Relaxed structures: P63/mmc C(0001) on P21/c LaVO4(011)

12 cells of C(0001) on 1 of LaVO4(011), with [5-4-10] along [100]; the film is strained by +3.6% and +2.5% in the plane and +0.4% along its normal. The learned potential PET-MAD placed the film on the substrate, for up to three pairs of terminations. DFT then relaxed up to 6 Å on each side of the interface, with the rest of the substrate held and the rest of the film rigid, and the same atoms of each slab alone.

The interface (C96La16O64V16), relaxed in r2SCAN+rVV10:
192
Lattice="6.707 0 0 -1.8126 9.9311 0 0 0 48" pbc="T T F"
O 0.639 1.717 6.966
O 2.991 0.126 7.709
V 1.866 1.356 8.078
La 5.262 1.487 8.191
O 2.964 2.649 8.515
O -1.017 7.632 8.564
O 5.479 3.839 8.856
O 3.334 9.188 8.994
O 0.902 0.809 9.382
O 1.023 5.603 9.366
V 4.45 8.037 9.615
La 1.105 8.12 9.56
V -0.137 4.514 9.991
O 3.334 6.784 9.967
La 3.185 4.385 10.224
O 5.245 1.676 10.557
O 0.915 3.37 10.7
O 5.472 5.191 11.129
O -1.466 8.53 11.063
O 3.047 0.025 11.239
La 0.786 1.089 11.771
V 4.162 1.207 11.765
O 0.901 7.202 11.845
O 3.199 2.58 12.137
O 2.92 5.327 12.567
O 5.284 0.715 12.942
La 5.337 6.804 12.978
V 1.948 6.649 13.053
O 0.661 2.806 13.58
O 3.108 7.798 13.605
O -0.995 9.214 13.715
O 5.112 4.581 14.059
O 0.87 6.113 14.252
O 2.847 0.997 14.413
La 2.89 3.499 14.53
V -0.5 3.435 14.689
V -0.044 9.769 15.029
La 3.274 9.704 15.189
O 5.13 2.275 15.306
O 5.294 7.091 15.466
O 1.052 8.622 15.66
O 0.452 3.989 16.003
O 0.608 0.466 16.139
O 3.056 5.405 16.114
La 0.826 6.4 16.741
V 4.216 6.554 16.665
O 2.665 2.573 16.821
O 3.264 7.904 17.129
O 4.712 0.673 17.544
La 0.443 2.177 17.932
O 5.312 6.004 17.852
V 3.76 2.022 18.007
O 0.661 8.11 18.534
O 4.921 3.171 18.559
O 0.817 4.587 18.669
O -1.595 9.885 19.013
O 2.682 1.486 19.206
O 2.847 6.301 19.367
La 2.89 8.804 19.483
V -0.5 8.739 19.643
V 1.769 5.142 19.983
La 5.086 5.077 20.143
O 5.13 7.579 20.26
O 0.4 2.464 20.42
O 2.865 3.995 20.614
O 0.452 9.293 20.957
O 4.868 0.778 21.068
O 0.608 5.77 21.093
V 6.025 1.922 21.611
La 2.632 1.78 21.714
O 2.685 7.843 21.728
O 5.056 3.243 22.109
O 4.772 5.987 22.532
O 0.369 1.378 22.83
V 3.81 7.362 22.911
La 0.488 7.497 22.881
O 4.927 8.553 23.416
O 2.765 0.085 23.615
O 2.508 3.413 23.556
O 0.359 5.235 24.024
O 2.745 6.901 24.142
La 4.795 4.194 24.429
V 1.418 4.078 24.713
O 4.644 1.802 24.759
La 0.209 0.442 25.118
V 3.552 0.523 25.081
O 0.325 7.904 25.223
O 0.288 2.955 25.323
O 2.882 9.299 25.669
O 2.506 4.742 25.857
O 5.006 5.978 26.06
O 2.317 0.899 26.156
La 2.782 7.086 26.537
V -0.582 7.242 26.503
O 5.037 8.451 27.013
O 0.664 6.776 27.549
C 4.893 0.274 30.091
C 1.065 0.821 30.091
C 2.506 1.101 30.085
C 5.386 1.652 30.082
C 0.121 1.926 30.084
C 2.996 2.478 30.083
C 4.44 2.756 30.083
C 0.612 3.303 30.094
C 2.052 3.584 30.096
C 4.934 4.132 30.099
C -0.331 4.412 30.113
C 2.547 4.96 30.115
C 3.991 5.237 30.109
C 0.157 5.788 30.138
C 1.6 6.06 30.137
C 4.476 6.618 30.116
C -0.79 6.891 30.131
C 2.087 7.441 30.128
C 3.53 7.726 30.114
C -0.295 8.267 30.122
C 1.145 8.55 30.117
C 4.029 9.103 30.104
C -1.235 9.375 30.105
C 1.636 9.926 30.096
C 3.529 0 33.473
C 6.412 0.552 33.473
C 1.147 0.83 33.474
C 4.026 1.376 33.474
C 5.467 1.657 33.473
C 1.641 2.207 33.472
C 3.083 2.483 33.472
C 5.964 3.033 33.47
C 0.699 3.314 33.471
C 3.576 3.86 33.469
C 5.018 4.136 33.469
C 1.189 4.693 33.472
C 2.632 4.965 33.473
C 5.507 5.515 33.476
C 0.241 5.795 33.479
C 3.119 6.345 33.48
C 4.562 6.62 33.48
C 0.731 7.173 33.482
C 2.174 7.449 33.48
C 5.048 8 33.479
C -0.216 8.275 33.476
C 2.663 8.828 33.475
C 4.105 9.106 33.472
C 0.275 9.652 33.472
C 3.417 0.1 36.849
C 4.856 0.376 36.849
C 1.03 0.927 36.849
C 2.47 1.204 36.849
C 5.35 1.755 36.849
C 0.083 2.031 36.849
C 2.964 2.583 36.849
C 4.403 2.859 36.849
C 0.577 3.41 36.849
C 2.016 3.686 36.849
C 4.897 4.238 36.849
C -0.37 4.514 36.849
C 2.51 5.065 36.849
C 3.95 5.341 36.849
C 0.124 5.893 36.849
C 1.563 6.169 36.849
C 4.444 6.721 36.849
C -0.823 6.997 36.849
C 2.057 7.548 36.849
C 3.497 7.824 36.849
C -0.329 8.376 36.849
C 1.11 8.652 36.849
C 3.991 9.203 36.849
C -1.277 9.479 36.849
C 3.467 0.098 40.433
C 6.348 0.649 40.433
C 1.081 0.925 40.433
C 3.961 1.477 40.433
C 5.401 1.753 40.433
C 1.575 2.304 40.433
C 3.014 2.581 40.433
C 5.895 3.132 40.433
C 0.628 3.408 40.433
C 3.508 3.959 40.433
C 4.948 4.236 40.433
C 1.121 4.787 40.433
C 2.561 5.063 40.433
C 5.442 5.615 40.433
C 0.174 5.891 40.433
C 3.055 6.442 40.433
C 4.495 6.719 40.433
C 0.668 7.27 40.433
C 2.108 7.546 40.433
C 4.989 8.097 40.433
C -0.279 8.374 40.433
C 2.602 8.925 40.433
C 4.042 9.201 40.433
C 0.215 9.753 40.433

The strained slab of P63/mmc C(0001) alone (C96), relaxed in r2SCAN+rVV10:
96
Lattice="6.707 0 0 -1.8126 9.9311 0 0 0 24" pbc="T T F"
C 3.546 0.137 7.004
C 4.988 0.415 7.005
C 1.156 0.968 7.003
C 2.6 1.241 7.005
C 5.478 1.791 7.006
C 0.212 2.073 7.005
C 3.092 2.618 7.004
C 4.534 2.896 7.004
C 0.7 3.452 7.004
C 2.144 3.721 7.005
C 5.018 4.275 7.004
C -0.247 4.556 7.006
C 2.634 5.1 7.006
C 4.076 5.381 7.005
C 0.248 5.932 7.005
C 1.692 6.207 7.004
C 4.567 6.758 7.003
C -0.698 7.036 7.004
C 2.183 7.584 7.004
C 3.626 7.865 7.005
C -0.201 8.412 7.005
C 1.242 8.692 7.004
C 4.12 9.241 7.004
C -1.143 9.519 7.002
C 3.665 0.067 10.404
C 6.548 0.615 10.4
C 1.281 0.899 10.4
C 4.158 1.444 10.403
C 5.601 1.719 10.401
C 1.772 2.277 10.402
C 3.215 2.551 10.401
C 6.094 3.096 10.398
C 0.827 3.381 10.401
C 3.712 3.928 10.399
C 5.155 4.204 10.397
C 1.321 4.758 10.401
C 2.764 5.031 10.401
C 5.642 5.582 10.399
C 0.376 5.864 10.403
C 3.254 6.41 10.398
C 4.696 6.686 10.401
C 0.867 7.242 10.402
C 2.31 7.514 10.401
C 5.186 8.064 10.402
C -0.08 8.347 10.402
C 2.796 8.893 10.402
C 4.239 9.169 10.406
C 0.41 9.724 10.399
C 3.574 0.118 13.751
C 5.013 0.394 13.751
C 1.187 0.945 13.751
C 2.627 1.222 13.751
C 5.508 1.773 13.751
C 0.24 2.049 13.751
C 3.121 2.601 13.751
C 4.56 2.877 13.751
C 0.734 3.428 13.751
C 2.174 3.704 13.751
C 5.054 4.256 13.751
C -0.213 4.532 13.751
C 2.668 5.083 13.751
C 4.107 5.359 13.751
C 0.281 5.911 13.751
C 1.72 6.187 13.751
C 4.601 6.739 13.751
C -0.666 7.015 13.751
C 2.215 7.566 13.751
C 3.654 7.842 13.751
C -0.172 8.394 13.751
C 1.267 8.67 13.751
C 4.148 9.221 13.751
C -1.119 9.498 13.751
C 3.625 0.116 17.335
C 6.505 0.667 17.335
C 1.238 0.944 17.335
C 4.118 1.495 17.335
C 5.558 1.771 17.335
C 1.732 2.322 17.335
C 3.171 2.599 17.335
C 6.052 3.15 17.335
C 0.785 3.426 17.335
C 3.665 3.977 17.335
C 5.105 4.254 17.335
C 1.279 4.805 17.335
C 2.718 5.082 17.335
C 5.599 5.633 17.335
C 0.332 5.909 17.335
C 3.212 6.46 17.335
C 4.652 6.737 17.335
C 0.825 7.288 17.335
C 2.265 7.564 17.335
C 5.146 8.115 17.335
C -0.122 8.392 17.335
C 2.759 8.943 17.335
C 4.199 9.219 17.335
C 0.372 9.771 17.335
